Relaxed structures from a DFT study of an adlayer of atomic C on Al-terminated NiAl(100)

They can include metastable forms and reference structures, such as a clean host or a free molecule. Learned potentials proposed many of the starting structures, and made any amorphous part.

A slab (Al48C10Ni36), relaxed in rev-vdW-DF2 with the first 48 atoms held:
94
Lattice="10.3862 0 0 -3.9947 9.5872 0 0 0 22.5" pbc="T T F"
Al 1.997 0.4 6
Al 5.992 1.198 6
Al -0.399 1.997 6
Al 3.595 2.796 6
Al 7.59 3.595 6
Al 1.198 4.394 6
Al 5.193 5.193 6
Al -1.198 5.992 6
Al 2.796 6.791 6
Al 6.791 7.59 6
Al 0.399 8.389 6
Al 4.394 9.188 6
Ni 0 0 7.44
Ni 3.995 0.799 7.44
Ni 7.989 1.598 7.44
Ni 1.598 2.397 7.44
Ni 5.593 3.196 7.44
Ni -0.799 3.995 7.44
Ni 3.196 4.794 7.44
Ni 7.19 5.593 7.44
Ni 0.799 6.392 7.44
Ni 4.794 7.19 7.44
Ni -1.598 7.989 7.44
Ni 2.397 8.788 7.44
Al 1.997 0.4 8.881
Al 5.992 1.198 8.881
Al -0.399 1.997 8.881
Al 3.595 2.796 8.881
Al 7.59 3.595 8.881
Al 1.198 4.394 8.881
Al 5.193 5.193 8.881
Al -1.198 5.992 8.881
Al 2.796 6.791 8.881
Al 6.791 7.59 8.881
Al 0.399 8.389 8.881
Al 4.394 9.188 8.881
Ni 0 0 10.321
Ni 3.995 0.799 10.321
Ni 7.989 1.598 10.321
Ni 1.598 2.397 10.321
Ni 5.593 3.196 10.321
Ni -0.799 3.995 10.321
Ni 3.196 4.794 10.321
Ni 7.19 5.593 10.321
Ni 0.799 6.392 10.321
Ni 4.794 7.19 10.321
Ni -1.598 7.989 10.321
Ni 2.397 8.788 10.321
Al 5.92 1.182 11.745
Al -0.377 1.991 11.705
Al 3.589 2.747 11.721
Al 7.566 3.663 11.715
Al 1.177 4.388 11.735
Al 5.247 5.225 11.75
Al -1.154 5.936 11.732
Al 2.814 6.822 11.729
Al 6.752 7.605 11.74
Al 4.402 9.162 11.734
Al 1.974 0.376 11.765
Al 0.421 8.374 11.751
Ni 7.96 1.635 12.937
Ni 3.242 4.803 13.049
Ni -1.622 7.878 12.976
Ni 1.596 2.396 13.068
Ni 5.556 3.228 13.065
Ni 0.894 6.399 13.105
Ni 10.327 0.061 13.171
Ni 3.924 0.654 13.214
Ni -0.87 3.88 13.153
Ni 4.787 7.186 13.15
Ni 2.428 8.803 13.234
Ni 7.332 5.674 13.272
C 7.328 0.693 14.296
Al 3.579 2.859 14.579
Al 7.325 3.381 14.672
Al 1.434 4.443 14.667
Al 5.085 5.1 14.745
Al 2.845 6.749 14.729
C -2.003 6.944 14.673
Al 6.655 7.688 14.784
Al -0.11 7.931 14.884
Al -0.168 2.063 15.022
C 3.793 0.233 15.232
Al 1.93 0.663 15.239
C 1.742 2.616 15.169
C -1.251 3.615 15.22
Al -0.919 5.485 15.242
C 0.963 6.282 15.229
C 0.031 0.075 15.252
C 5.438 3.176 15.274
C 4.779 6.971 15.282
C 6.94 0.058 15.39
Al 5.366 1.23 15.629
Al 4.701 8.869 15.7

A slab (Al48C12Ni36), relaxed in rev-vdW-DF2 with the first 48 atoms held:
96
Lattice="10.3862 0 0 -3.9947 9.5872 0 0 0 22.5" pbc="T T F"
Al 1.997 0.4 6
Al 5.992 1.198 6
Al -0.399 1.997 6
Al 3.595 2.796 6
Al 7.59 3.595 6
Al 1.198 4.394 6
Al 5.193 5.193 6
Al -1.198 5.992 6
Al 2.796 6.791 6
Al 6.791 7.59 6
Al 0.399 8.389 6
Al 4.394 9.188 6
Ni 0 0 7.44
Ni 3.995 0.799 7.44
Ni 7.989 1.598 7.44
Ni 1.598 2.397 7.44
Ni 5.593 3.196 7.44
Ni -0.799 3.995 7.44
Ni 3.196 4.794 7.44
Ni 7.19 5.593 7.44
Ni 0.799 6.392 7.44
Ni 4.794 7.19 7.44
Ni -1.598 7.989 7.44
Ni 2.397 8.788 7.44
Al 1.997 0.4 8.881
Al 5.992 1.198 8.881
Al -0.399 1.997 8.881
Al 3.595 2.796 8.881
Al 7.59 3.595 8.881
Al 1.198 4.394 8.881
Al 5.193 5.193 8.881
Al -1.198 5.992 8.881
Al 2.796 6.791 8.881
Al 6.791 7.59 8.881
Al 0.399 8.389 8.881
Al 4.394 9.188 8.881
Ni 0 0 10.321
Ni 3.995 0.799 10.321
Ni 7.989 1.598 10.321
Ni 1.598 2.397 10.321
Ni 5.593 3.196 10.321
Ni -0.799 3.995 10.321
Ni 3.196 4.794 10.321
Ni 7.19 5.593 10.321
Ni 0.799 6.392 10.321
Ni 4.794 7.19 10.321
Ni -1.598 7.989 10.321
Ni 2.397 8.788 10.321
Al 1.997 0.399 11.723
Al 5.992 1.198 11.723
Al -0.4 1.998 11.723
Al 3.595 2.796 11.723
Al 7.59 3.595 11.723
Al 1.198 4.394 11.723
Al 5.193 5.193 11.723
Al -1.199 5.992 11.723
Al 2.796 6.791 11.723
Al 6.791 7.59 11.723
Al 0.4 8.389 11.723
Al 4.394 9.188 11.723
Ni 0 0 13.086
Ni 3.995 0.798 13.086
Ni 7.989 1.598 13.086
Ni 1.598 2.397 13.086
Ni 5.592 3.196 13.086
Ni -0.799 3.995 13.086
Ni 3.196 4.793 13.086
Ni 7.19 5.593 13.086
Ni 0.799 6.391 13.086
Ni 4.794 7.191 13.086
Ni -1.598 7.989 13.086
Ni 2.397 8.788 13.086
C 0 0 15.044
Al 1.997 0.399 15.004
C 3.995 0.798 15.044
Al 5.992 1.198 15.004
C 7.989 1.599 15.044
Al -0.4 1.998 15.004
C 1.598 2.396 15.044
Al 3.595 2.796 15.004
C 5.592 3.196 15.043
Al 7.589 3.596 15.004
C -0.799 3.995 15.044
Al 1.198 4.394 15.004
C 3.196 4.793 15.044
Al 5.193 5.194 15.004
C 7.19 5.593 15.044
Al -1.198 5.992 15.004
C 0.799 6.391 15.044
Al 2.796 6.791 15.004
C 4.793 7.191 15.043
Al 6.791 7.591 15.004
C -1.598 7.989 15.044
Al 0.399 8.388 15.004
C 2.397 8.788 15.044
Al 4.394 9.188 15.004
